Relaxed point defects in CoNiBeGe (F-43m)

Each is one defect in a periodic cell, named by the atoms that it adds and removes. Nearby atoms may have rearranged, and its site needn't be the most stable one. Unless it was free, the lattice is the bulk crystal's, which may come from another functional.

One interstitial H atom (Be8Co8Ge8HNi8, net moment 10.6 μB), relaxed in r2SCAN with the lattice free:
33
Lattice="-5.5193 5.5334 0.0085 5.5193 0.0085 5.5335 0.0034 5.5285 -5.5285" pbc="T T T"
Ni -1.442 6.887 -4.123
Ni -4.135 9.675 -4.126
Ge -2.747 11.056 -2.75
Be 0.003 5.498 -2.734
Be -2.769 8.29 -2.744
Ge 0.007 8.324 -2.678
Ni -1.382 4.14 -1.376
Co 1.392 4.149 -1.384
Ni -4.14 6.893 -1.363
Co -1.38 6.901 -1.376
Ni 1.385 6.899 -1.377
Ni -1.409 9.67 -1.364
Be 0.017 2.874 -0.109
Be -2.747 5.523 0.018
Ge 0.002 5.522 0.016
Be 2.75 5.517 0.008
Ge -2.756 8.29 0.016
Be 0.002 8.285 0.021
Ge 2.761 8.294 0.013
Ge 0.007 10.984 -0.018
H -0.01 1.774 0.99
Co 1.414 1.377 1.388
Co -1.378 4.132 1.407
Ni 1.379 4.136 1.405
Co 4.139 4.149 1.397
Ni -1.372 6.907 1.399
Co 1.377 6.906 1.4
Be 2.772 2.755 2.775
Be 0.002 5.527 2.779
Ge 2.75 5.517 2.789
Ge 0.002 8.29 2.784
Co 4.142 1.365 4.165
Co 1.413 4.14 4.166
